Relaxed surfaces of SiCr3 (Pm-3n)

Miller indices refer to the conventional cell with roughly a = 4.5 Å. A slab's termination, or an adsorbate's site, needn't be the most stable one. Unless it was free, the lattice is the bulk crystal's, which may come from another functional.

A (100) slab (36 Cr and 12 Si atoms), relaxed in PBEsol:
48
Lattice="6.315 0 0 0 6.315 0 0 0 27.6761" pbc="T T F"
Cr 1.579 1.579 7.382
Si 3.228 3.228 8.123
Si 6.245 6.245 8.123
Cr 3.926 0.854 8.394
Cr 5.547 2.303 8.394
Cr 0.854 3.926 8.394
Cr 2.303 5.547 8.394
Cr 4.736 4.736 9.244
Cr 1.579 1.579 9.347
Cr 5.557 0.794 10.485
Cr 3.915 2.363 10.485
Si 6.295 3.177 10.52
Cr 2.363 3.915 10.485
Cr 0.794 5.557 10.485
Si 3.177 6.295 10.52
Cr 4.736 4.736 11.547
Cr 1.579 1.579 11.647
Cr 3.948 0.787 12.731
Cr 5.525 2.371 12.731
Si 3.169 3.169 12.716
Cr 0.787 3.948 12.731
Cr 2.371 5.525 12.731
Si 6.303 6.303 12.716
Cr 1.579 1.579 13.826
Cr 4.736 4.736 13.85
Cr 5.528 0.79 14.945
Cr 3.944 2.367 14.945
Cr 2.367 3.944 14.945
Cr 0.79 5.528 14.945
Si 3.146 0.012 14.96
Si 0.012 3.146 14.96
Cr 4.736 4.736 16.029
Cr 1.579 1.579 16.129
Si 0.02 0.02 17.156
Cr 3.952 0.758 17.191
Cr 5.521 2.4 17.191
Si 3.138 3.138 17.156
Cr 0.758 3.952 17.191
Cr 2.4 5.521 17.191
Cr 4.736 4.736 18.329
Cr 1.579 1.579 18.432
Cr 5.461 0.768 19.282
Cr 4.012 2.389 19.282
Cr 2.389 4.012 19.282
Cr 0.768 5.461 19.282
Si 3.087 0.07 19.554
Si 0.07 3.087 19.554
Cr 4.736 4.736 20.294

A (100) slab (18 Cr and 6 Si atoms), relaxed in PBEsol with the first 8 atoms held:
24
Lattice="4.4654 0 0 0 4.4654 0 0 0 26.5597" pbc="T T F"
Cr 0 2.233 11.605
Si 0 0 12.722
Cr 2.233 1.116 12.722
Cr 2.233 3.349 12.722
Cr 0 2.233 13.838
Cr 1.116 0 14.954
Cr 3.349 0 14.954
Si 2.233 2.233 14.954
Cr 0 2.233 7.296
Si 0 0 8.132
Cr 2.233 1.114 8.309
Cr 2.233 3.352 8.309
Cr 0 2.233 9.325
Cr 1.102 0 10.459
Cr 3.363 0 10.459
Si 2.233 2.233 10.498
Cr 0 2.233 16.134
Si 0 0 17.156
Cr 2.233 1.131 17.172
Cr 2.233 3.334 17.172
Cr 0 2.233 18.445
Cr 1.168 0 19.245
Cr 3.298 0 19.245
Si 2.233 2.233 19.481

A (211) slab (36 Cr and 12 Si atoms), relaxed in PBEsol:
48
Lattice="6.315 0 0 0 7.7342 0 0 0 24.3064" pbc="T T F"
Cr 2.266 3.288 7.332
Cr 4.049 7.156 7.332
Si 6.201 2.518 7.535
Si 0.114 6.385 7.535
Cr 1.637 0.669 7.635
Cr 4.678 4.536 7.635
Cr 3.783 2.047 8.067
Cr 2.532 5.914 8.067
Cr 5.486 0.61 8.935
Cr 0.829 4.477 8.935
Cr 1.527 1.891 9.375
Cr 4.788 5.758 9.375
Si 3.157 0.023 9.47
Si 3.158 3.89 9.47
Cr 5.556 3.225 9.876
Cr 0.759 7.092 9.876
Cr 3.936 1.952 10.779
Cr 2.378 5.819 10.779
Si 6.302 1.279 11.22
Si 0.013 5.146 11.22
Cr 1.576 3.216 11.271
Cr 4.739 7.084 11.271
Cr 2.354 0.663 11.704
Cr 3.961 4.53 11.704
Cr 5.512 3.204 12.602
Cr 0.803 7.071 12.602
Cr 4.734 0.651 13.035
Cr 1.581 4.518 13.035
Si 3.144 2.588 13.086
Si 3.171 6.455 13.086
Cr 0.779 1.915 13.527
Cr 5.536 5.782 13.527
Cr 2.399 0.643 14.431
Cr 3.916 4.51 14.431
Si 0 3.844 14.836
Si 0 7.711 14.836
Cr 4.684 1.976 14.931
Cr 1.631 5.843 14.931
Cr 2.329 3.257 15.372
Cr 3.986 7.124 15.372
Cr 0.625 1.82 16.239
Cr 5.69 5.687 16.239
Cr 4.794 3.199 16.671
Cr 1.521 7.066 16.671
Si 3.044 1.349 16.771
Si 3.271 5.216 16.771
Cr 5.424 0.579 16.974
Cr 0.891 4.446 16.974

A (210) slab (72 Cr and 24 Si atoms), relaxed in PBEsol:
96
Lattice="4.4654 0 0 0 19.9697 0 0 0 26.2618" pbc="T T F"
Si 0 0.012 7.251
Cr 0 4.106 7.838
Cr 0 13.992 7.833
Si 2.233 3.013 8.028
Si 2.233 12.956 7.972
Cr 2.233 0.441 8.133
Cr 2.233 5.466 8.204
Cr 2.233 15.421 8.206
Cr 1.068 18.033 8.248
Cr 3.397 18.033 8.248
Cr 1.134 8.015 8.286
Cr 3.332 8.015 8.286
Cr 2.233 10.452 8.253
Cr 0 2.118 8.581
Cr 0 12.103 8.642
Si 0 6.038 9.135
Si 0 15.986 9.077
Cr 0 9.976 9.52
Cr 0 0.021 9.692
Cr 2.233 1.491 10.038
Cr 1.125 4.002 10.145
Cr 3.341 4.002 10.145
Cr 2.233 6.452 10.125
Cr 2.233 11.483 10.064
Cr 1.13 13.959 10.136
Cr 3.336 13.959 10.136
Cr 2.233 16.433 10.08
Si 2.233 8.989 10.212
Si 2.233 18.972 10.172
Cr 0 17.991 10.636
Cr 0 8.027 10.652
Si 0 2.016 11.099
Si 0 11.964 11.111
Cr 0 6.005 11.642
Cr 0 15.968 11.616
Cr 1.117 0.025 12.131
Cr 3.348 0.025 12.131
Cr 2.233 2.503 12.143
Si 2.233 4.989 12.136
Cr 1.114 10.009 12.143
Cr 3.351 10.009 12.143
Si 2.233 14.976 12.115
Cr 2.233 17.473 12.141
Cr 2.233 7.495 12.176
Cr 2.233 12.482 12.154
Cr 0 3.994 12.647
Cr 0 13.975 12.63
Si 0 7.996 13.144
Si 0 17.965 13.118
Cr 0 1.996 13.615
Cr 0 11.985 13.632
Si 2.233 1.002 14.126
Cr 2.233 3.487 14.119
Cr 1.117 5.966 14.131
Cr 3.348 5.966 14.131
Cr 2.233 8.488 14.12
Si 2.233 10.984 14.147
Cr 2.233 13.478 14.108
Cr 1.114 15.952 14.119
Cr 3.351 15.952 14.119
Cr 2.233 18.465 14.085
Cr 0 9.993 14.646
Cr 0 19.956 14.62
Si 0 3.975 15.163
Si 0 13.996 15.151
Cr 0 7.97 15.626
Cr 0 17.934 15.61
Si 2.233 16.971 16.049
Cr 1.125 1.989 16.117
Cr 3.341 1.989 16.117
Si 2.233 6.988 16.09
Cr 1.13 12.001 16.126
Cr 3.336 12.001 16.126
Cr 2.233 19.509 16.137
Cr 2.233 4.499 16.224
Cr 2.233 9.528 16.182
Cr 2.233 14.478 16.198
Cr 0 5.97 16.57
Cr 0 15.984 16.742
Si 0 19.923 17.127
Si 0 9.975 17.185
Cr 0 13.858 17.62
Cr 0 3.873 17.681
Cr 1.068 7.928 18.014
Cr 3.397 7.928 18.014
Cr 2.233 15.509 18.009
Cr 1.134 17.946 17.975
Cr 3.332 17.946 17.975
Cr 2.233 0.525 18.058
Cr 2.233 5.55 18.129
Cr 2.233 10.54 18.055
Si 2.233 2.977 18.234
Si 2.233 13.004 18.29
Cr 0 1.885 18.424
Cr 0 11.968 18.429
Si 0 5.979 19.011

A (110) slab (24 Cr and 8 Si atoms), relaxed in PBEsol with the first 12 atoms held:
32
Lattice="4.4654 0 0 0 6.315 0 0 0 26.1206" pbc="T T F"
Cr 2.233 0.789 11.087
Cr 0 2.368 11.087
Cr 1.116 4.736 11.876
Cr 3.349 4.736 11.876
Cr 0 0.789 12.666
Cr 2.233 2.368 12.666
Si 2.233 0 13.455
Si 0 3.157 13.455
Cr 2.233 3.947 14.244
Cr 0 5.526 14.244
Cr 1.116 1.579 15.034
Cr 3.349 1.579 15.034
Si 0 3.187 7.266
Si 2.233 6.285 7.266
Cr 2.233 3.909 7.891
Cr 0 5.563 7.891
Cr 1.116 1.579 8.734
Cr 3.349 1.579 8.734
Cr 0 4.017 9.508
Cr 2.233 5.456 9.508
Si 0 0.005 10.293
Si 2.233 3.153 10.293
Cr 0 3.926 15.824
Cr 2.233 5.547 15.824
Si 0 0.015 16.574
Si 2.233 3.142 16.574
Cr 2.233 0.821 17.546
Cr 0 2.336 17.546
Cr 1.116 4.736 18.07
Cr 3.349 4.736 18.07
Cr 0 0.72 18.87
Cr 2.233 2.438 18.87

A (111) slab (48 Cr and 16 Si atoms), relaxed in PBEsol:
64
Lattice="6.315 0 0 0 10.9379 0 0 0 24.5923" pbc="T T F"
Cr 5.612 2.281 7.331
Cr 1.544 3.762 7.37
Cr 5.455 4.997 7.352
Si 3.11 5.586 7.759
Si 0.012 10.911 7.779
Cr 4.043 3.152 8.339
Cr 1.566 1.994 8.418
Cr 0.653 5.83 8.412
Cr 4.822 7.281 8.444
Cr 3.905 0.506 8.452
Cr 0.809 8.556 8.517
Si 3.202 9.126 9.053
Si 6.275 3.635 9.216
Cr 5.612 9.506 9.64
Cr 1.607 0.01 9.69
Cr 5.469 1.287 9.694
Cr 2.392 4.123 9.735
Cr 4.689 5.536 9.707
Cr 2.352 6.87 9.724
Si 3.153 1.839 10.342
Si 0.001 7.275 10.393
Cr 0.802 2.25 11.029
Cr 4.705 3.644 11.04
Cr 0.817 5.016 11.007
Cr 3.917 7.769 11.006
Cr 1.615 9.14 10.992
Cr 3.942 10.47 11.025
Si 0.007 10.919 11.617
Si 3.152 5.488 11.657
Cr 2.401 0.448 12.293
Cr 4.735 1.815 12.277
Cr 2.348 3.188 12.29
Cr 5.505 5.927 12.303
Cr 1.577 7.3 12.315
Cr 5.559 8.667 12.299
Si 6.309 3.627 12.935
Si 3.165 9.134 12.975
Cr 0.76 1.346 13.586
Cr 3.974 4.099 13.586
Cr 1.548 5.471 13.552
Cr 3.96 6.865 13.563
Cr 0.785 9.583 13.567
Cr 4.773 10.913 13.6
Si 3.158 1.84 14.199
Si 6.31 7.276 14.251
Cr 5.51 2.245 14.869
Cr 1.531 3.579 14.885
Cr 5.55 4.992 14.858
Cr 2.312 7.828 14.898
Cr 4.765 9.104 14.902
Cr 2.454 10.547 14.952
Si 3.118 5.48 15.376
Si 0.044 10.927 15.54
Cr 3.966 0.559 16.075
Cr 1.664 1.834 16.148
Cr 0.748 8.609 16.14
Cr 3.81 3.285 16.18
Cr 4.724 7.121 16.174
Cr 0.885 5.963 16.254
Si 6.267 3.529 16.833
Si 3.17 9.142 16.814
Cr 2.297 4.118 17.24
Cr 4.702 5.353 17.222
Cr 2.454 6.834 17.262

A (310) slab (48 Cr and 16 Si atoms), relaxed in PBEsol with the first 24 atoms held:
64
Lattice="4.4654 0 0 0 14.1207 0 0 0 25.2236" pbc="T T F"
Si 0 1.412 10.67
Si 2.233 8.472 10.67
Cr 0 7.413 11.023
Cr 2.233 10.944 11.023
Cr 1.116 13.415 11.376
Cr 3.349 13.415 11.376
Cr 2.233 1.765 11.729
Cr 0 5.295 11.729
Si 2.233 4.236 12.082
Si 0 11.297 12.082
Cr 0 3.177 12.435
Cr 2.233 6.707 12.435
Cr 1.116 9.178 12.788
Cr 3.349 9.178 12.788
Cr 0 1.059 13.141
Cr 2.233 11.65 13.141
Si 2.233 0 13.494
Si 0 7.06 13.494
Cr 2.233 2.471 13.847
Cr 0 13.062 13.847
Cr 1.116 4.942 14.2
Cr 3.349 4.942 14.2
Cr 2.233 7.413 14.553
Cr 0 10.944 14.553
Cr 1.144 12.028 7.349
Cr 3.322 12.028 7.349
Cr 2.233 0.32 7.602
Si 2.233 2.833 7.679
Cr 0 3.882 7.696
Si 0 9.881 7.778
Cr 0 1.888 8.235
Cr 2.233 5.236 8.255
Cr 1.064 7.815 8.655
Cr 3.401 7.815 8.655
Cr 2.233 10.177 8.77
Cr 0 13.791 8.807
Si 0 5.675 9.206
Si 2.233 12.697 9.344
Cr 2.233 1.071 9.537
Cr 0 11.671 9.626
Cr 1.132 3.519 9.967
Cr 3.333 3.519 9.967
Cr 2.233 5.97 10.272
Cr 0 9.549 10.32
Si 0 2.818 14.892
Si 2.233 9.895 14.863
Cr 0 8.822 15.195
Cr 2.233 12.385 15.298
Cr 1.135 0.717 15.604
Cr 3.331 0.717 15.604
Cr 2.233 3.166 16.015
Cr 0 6.66 15.993
Si 2.233 5.729 16.419
Si 0 12.706 16.363
Cr 0 4.536 16.618
Cr 2.233 8.263 16.677
Cr 1.068 10.57 16.903
Cr 3.397 10.57 16.903
Cr 0 2.34 17.314
Cr 2.233 13.11 17.311
Si 0 8.504 17.62
Cr 0 0.365 17.896
Si 2.233 1.364 17.881
Cr 2.233 3.795 17.893

A (321) slab (54 Cr and 18 Si atoms), relaxed in PBEsol with the first 32 atoms held:
72
Lattice="7.7342 0 0 2.5781 9.6463 0 0 0 25.0208" pbc="T T F"
Cr 7.09 4.306 10.422
Cr 5.801 6.718 10.422
Cr 1.934 1.034 10.72
Cr 3.223 5.857 10.72
Si 3.867 8.268 10.72
Si 7.734 8.268 10.72
Cr 7.09 0.172 11.019
Cr 5.801 2.584 11.019
Cr 4.512 0.861 11.615
Cr 3.223 3.273 11.615
Cr 0.645 2.412 11.914
Si 1.289 4.823 11.914
Si 5.156 4.823 11.914
Cr 1.934 7.235 11.914
Cr 7.09 6.373 12.212
Cr 5.801 8.785 12.212
Cr 4.512 7.062 12.809
Cr 3.223 9.474 12.809
Si 2.578 1.378 13.107
Si 6.445 1.378 13.107
Cr 7.09 3.79 13.107
Cr 8.379 8.613 13.107
Cr 4.512 2.928 13.405
Cr 3.223 5.34 13.405
Cr 1.934 3.617 14.002
Cr 8.379 6.029 14.002
Cr 4.512 0.345 14.301
Cr 5.801 5.168 14.301
Si 2.578 7.579 14.301
Si 6.445 7.579 14.301
Cr 0.645 1.895 14.599
Cr 4.512 9.13 14.599
Si 8.983 8.989 7.246
Cr 7.185 1.654 7.303
Si 5.175 9.065 7.268
Cr 4.533 0.927 7.469
Cr 3.272 3.314 7.629
Cr 2.051 1.703 8.065
Cr 8.386 3.893 8.056
Cr 5.904 2.946 8.313
Si 6.402 5.444 8.301
Si 2.53 5.584 8.298
Cr 7.078 7.864 8.31
Cr 4.499 7.102 8.642
Cr 3.22 9.509 8.649
Cr 5.738 0.532 9.232
Cr 9.678 7.791 9.254
Cr 4.482 4.472 9.507
Cr 5.87 9.258 9.541
Si 3.87 2.071 9.578
Si 7.757 2.055 9.574
Cr 1.885 3.674 9.795
Cr 8.356 6.043 9.826
Cr 7.113 0.149 15.217
Cr 5.851 2.525 15.226
Si 3.845 4.149 15.427
Si 7.717 4.144 15.425
Cr 3.251 1.738 15.506
Cr 4.478 6.62 15.622
Cr 8.339 8.003 15.747
Cr 1.949 5.743 15.916
Cr 7.063 6.334 16.278
Cr 5.797 8.732 16.339
Cr 3.21 7.986 16.614
Si 5.21 0.595 16.727
Si 1.349 0.751 16.744
Cr 1.838 3.264 16.705
Cr 5.701 4.496 16.91
Cr 7.119 2.316 16.961
Cr 4.523 2.907 17.366
Cr 3.249 5.321 17.47
Cr 8.318 4.556 17.661

A (221) slab (84 Cr and 28 Si atoms), relaxed in PBEsol:
112
Lattice="9.9849 0 0 -3.9939 11.9818 0 0 0 24.6992" pbc="T T F"
Cr 1.516 1.243 7.303
Si 3.933 1.324 7.267
Cr -0.341 7.306 7.357
Cr -0.961 4.678 7.716
Cr -3.013 10.68 7.709
Cr 2.96 3.536 7.909
Si 4.988 4.997 7.884
Cr 0.932 9.619 7.949
Si 3.013 10.98 7.858
Cr 9.06 0.537 7.965
Cr 7.092 6.558 7.973
Cr 0.85 5.239 8.318
Cr -1.163 11.284 8.314
Cr 0.577 2.601 8.531
Cr -1.432 8.6 8.529
Cr 5.509 2.606 8.622
Si 7.994 2.642 8.625
Si 5.964 8.638 8.623
Cr 3.454 8.61 8.664
Cr 2.952 5.989 9.049
Cr 0.984 11.957 9.022
Cr 1.045 7.869 9.245
Cr 7.004 4.901 9.279
Cr 4.994 10.895 9.299
Cr 2.984 1.895 9.4
Si 0.994 0.365 9.488
Si -0.984 6.358 9.474
Cr 6.94 0.66 9.734
Cr 4.916 6.645 9.703
Cr 4.542 3.946 10.062
Cr -0.509 3.966 10.135
Si 1.994 4.001 10.134
Cr -2.51 9.965 10.137
Si -0.001 9.969 10.137
Cr 2.562 9.953 10.073
Cr 8.973 1.35 10.512
Cr 6.977 7.345 10.49
Cr 6.998 3.154 10.848
Cr 3.005 0.17 10.885
Si 4.988 1.659 10.853
Cr 1.015 6.182 10.865
Si 2.988 7.66 10.869
Cr 5.002 9.146 10.857
Cr -1.011 8.005 11.24
Cr 0.991 2.014 11.258
Cr -1.498 5.299 11.602
Cr 3.494 5.328 11.612
Si 5.996 5.325 11.559
Cr -3.489 11.285 11.616
Cr 1.493 11.32 11.615
Si 4.001 11.317 11.589
Cr 2.998 2.661 11.994
Cr 1.004 8.643 11.978
Cr 6.98 1.489 12.34
Si -0.998 2.995 12.35
Cr 4.99 7.489 12.328
Si -2.995 8.986 12.35
Cr 1.008 4.501 12.359
Cr -0.997 10.484 12.371
Cr 4.99 3.33 12.705
Cr 2.99 9.33 12.721
Si 1.992 0.666 13.14
Cr 4.494 0.663 13.087
Cr 9.486 0.692 13.097
Si -0.007 6.655 13.11
Cr 2.501 6.652 13.084
Cr 7.483 6.687 13.083
Cr 6.997 3.977 13.441
Cr 5.005 9.967 13.459
Si 3 4.332 13.846
Cr 4.983 5.821 13.814
Cr -1.008 8.827 13.842
Si 1.006 10.312 13.83
Cr 2.979 11.79 13.834
Cr 0.99 2.837 13.851
Cr -0.985 4.64 14.187
Cr -2.983 10.628 14.209
Cr 3.446 2.045 14.637
Si 5.994 1.99 14.565
Cr 8.497 2.025 14.564
Cr 1.432 8.02 14.626
Si 3.995 8.004 14.563
Cr 6.504 8.008 14.562
Cr 1.048 5.331 14.965
Cr -0.922 11.328 14.996
Si 6.993 5.626 15.211
Si 4.978 11.615 15.225
Cr 5.004 4.096 15.299
Cr 0.984 1.09 15.42
Cr -1.001 7.077 15.4
Cr 2.948 10.104 15.454
Cr 5.035 0.002 15.65
Cr 3.01 6.016 15.677
Cr 0.54 9.363 16.035
Si -0.006 3.348 16.074
Cr 2.478 3.384 16.077
Si -1.97 9.335 16.076
Cr 7.411 3.39 16.168
Cr 5.426 9.373 16.17
Cr 7.138 0.752 16.381
Cr 5.157 6.689 16.386
Cr -1.072 5.454 16.734
Cr -3.098 11.415 16.727
Si 3 0.994 16.816
Cr 5.027 2.455 16.79
Si 0.981 6.993 16.841
Cr 3.062 8.353 16.75
Cr 8.949 1.313 16.983
Cr 7.007 7.293 16.99
Cr 4.335 10.667 17.342
Si 4.055 4.667 17.432
Cr 6.472 4.748 17.396

A (310) slab (96 Cr and 32 Si atoms), relaxed in PBEsol:
128
Lattice="4.4654 0 0 0 28.2414 0 0 0 25.5766" pbc="T T F"
Cr 1.16 26.116 7.397
Cr 3.306 26.116 7.397
Cr 2.233 0.282 7.626
Si 2.233 2.785 7.664
Cr 0 3.833 7.664
Cr 2.233 14.659 7.661
Si 2.233 17.092 7.729
Cr 0 18.09 7.732
Si 0 23.98 7.84
Si 0 9.826 7.864
Cr 0 1.849 8.224
Cr 2.233 5.185 8.228
Cr 0 16.112 8.271
Cr 2.233 19.453 8.34
Cr 1.062 7.756 8.613
Cr 3.404 7.756 8.613
Cr 1.079 21.94 8.749
Cr 3.387 21.94 8.749
Cr 2.233 10.073 8.791
Cr 2.233 24.283 8.83
Cr 0 27.878 8.832
Cr 0 13.877 8.899
Si 2.233 12.66 9.028
Si 0 5.625 9.176
Si 0 19.828 9.312
Si 2.233 26.806 9.403
Cr 0 11.706 9.468
Cr 2.233 15.25 9.544
Cr 2.233 1.05 9.555
Cr 0 25.782 9.677
Cr 1.132 3.485 9.946
Cr 3.334 3.485 9.946
Cr 1.137 17.694 10.026
Cr 3.328 17.694 10.026
Cr 2.233 5.948 10.232
Cr 0 9.523 10.288
Cr 2.233 20.133 10.383
Cr 0 23.668 10.393
Si 2.233 8.444 10.641
Si 0 1.382 10.653
Si 0 15.575 10.672
Cr 2.233 10.937 10.848
Si 2.233 22.615 10.774
Cr 0 7.4 10.982
Cr 0 21.551 11.138
Cr 2.233 25.044 11.064
Cr 1.136 13.431 11.267
Cr 3.329 13.431 11.267
Cr 1.11 27.553 11.431
Cr 3.356 27.553 11.431
Cr 0 5.282 11.684
Cr 2.233 1.751 11.758
Cr 2.233 15.919 11.762
Cr 0 19.447 11.813
Si 0 11.312 11.944
Si 2.233 4.228 12.039
Si 0 25.42 12.131
Si 2.233 18.39 12.155
Cr 0 3.165 12.423
Cr 2.233 6.693 12.398
Cr 0 17.311 12.476
Cr 2.233 20.846 12.555
Cr 1.117 9.183 12.707
Cr 3.348 9.183 12.707
Cr 1.117 23.294 12.87
Cr 3.348 23.294 12.87
Cr 2.233 11.632 13.022
Cr 0 15.166 13.101
Cr 0 1.072 13.153
Cr 2.233 25.785 13.179
Si 0 7.057 13.445
Si 2.233 14.087 13.422
Si 2.233 0.008 13.538
Si 0 21.165 13.632
Cr 2.233 2.485 13.819
Cr 0 13.031 13.763
Cr 2.233 16.558 13.814
Cr 0 27.195 13.893
Cr 1.11 4.925 14.145
Cr 3.356 4.925 14.145
Cr 1.136 19.046 14.309
Cr 3.329 19.046 14.309
Cr 0 10.927 14.438
Cr 2.233 7.434 14.513
Cr 0 25.078 14.594
Cr 2.233 21.541 14.728
Si 2.233 9.863 14.803
Si 0 2.854 14.924
Si 0 16.902 14.904
Si 2.233 24.033 14.936
Cr 0 8.81 15.184
Cr 2.233 12.345 15.193
Cr 0 22.955 15.289
Cr 2.233 26.53 15.345
Cr 1.132 0.751 15.63
Cr 3.334 0.751 15.63
Cr 1.137 14.784 15.551
Cr 3.328 14.784 15.551
Cr 0 6.696 15.899
Cr 2.233 3.187 16.021
Cr 2.233 17.228 16.033
Cr 0 20.772 16.109
Si 2.233 5.672 16.174
Si 0 12.65 16.265
Si 0 26.853 16.4
Si 2.233 19.818 16.548
Cr 0 4.6 16.745
Cr 2.233 8.195 16.747
Cr 0 18.6 16.678
Cr 1.079 10.538 16.828
Cr 3.387 10.538 16.828
Cr 2.233 22.404 16.785
Cr 1.062 24.721 16.964
Cr 3.404 24.721 16.964
Cr 2.233 13.025 17.237
Cr 0 16.365 17.305
Cr 2.233 27.293 17.348
Cr 0 2.387 17.353
Si 0 8.498 17.737
Si 0 22.652 17.713
Cr 0 14.388 17.845
Si 2.233 15.386 17.848
Cr 0 0.403 17.913
Si 2.233 1.451 17.913
Cr 2.233 17.818 17.916
Cr 2.233 3.955 17.95
Cr 1.16 6.362 18.18
Cr 3.306 6.362 18.18
